Relaxed crystal structures

Na2Sn(SH)6 (R-3), relaxed in r2SCAN+rVV10:
{"group": "R-3", "cell": {"a": 7.209, "c": 17.59}, "sites": [["Na", "6c", 0, 0, 0.3301], ["Sn", "3a", 0, 0, 0], ["H", "18f", 0.0593, 0.2669, 0.147], ["S", "18f", 0.009, 0.3056, 0.0773]]}

NaSH (P4/nmm), relaxed in r2SCAN+rVV10:
{"group": "P4/nmm", "origin": 1, "cell": {"a": 5.304, "c": 3.938}, "sites": [["Na", "2a", 0, 0, 0], ["S", "2c", 0, 0.5, 0.2402], ["H", "2c", 0, 0.5, 0.5811]]}

SnS2 (P-3m1), relaxed in r2SCAN+D4:
{"group": "P-3m1", "cell": {"a": 3.663, "c": 6.008}, "sites": [["Sn", "1a", 0, 0, 0], ["S", "2d", "1/3", "2/3", 0.2434]]}

Sn7H (P-3m1), relaxed in r2SCAN+rVV10:
{"group": "P-3m1", "cell": {"a": 4.626, "c": 27.33}, "sites": [["Sn", "2d", "1/3", "2/3", 0.0172], ["Sn", "2d", "1/3", "2/3", 0.1207], ["Sn", "2c", 0, 0, 0.155], ["Sn", "2c", 0, 0, 0.2585], ["Sn", "2d", "1/3", "2/3", 0.7072], ["Sn", "2d", "1/3", "2/3", 0.6039], ["Sn", "2d", "1/3", "2/3", 0.4286], ["H", "2d", "1/3", "2/3", 0.492]]}

SnS2 (P-31c), relaxed in r2SCAN+rVV10:
{"group": "P-31c", "cell": {"a": 13.176, "c": 12.638}, "sites": [["Sn", "2b", 0, 0, 0], ["Sn", "12i", 0.0769, 0.3078, -0.0002], ["Sn", "12i", 0.1534, 0.6154, 0.0004], ["S", "4f", "2/3", "1/3", 0.1142], ["S", "12i", 0.1293, 0.1794, 0.1158], ["S", "12i", 0.2039, 0.4869, 0.116], ["S", "12i", 0.359, 0.1027, 0.1163], ["S", "12i", 0.4359, 0.4106, 0.1168]]}
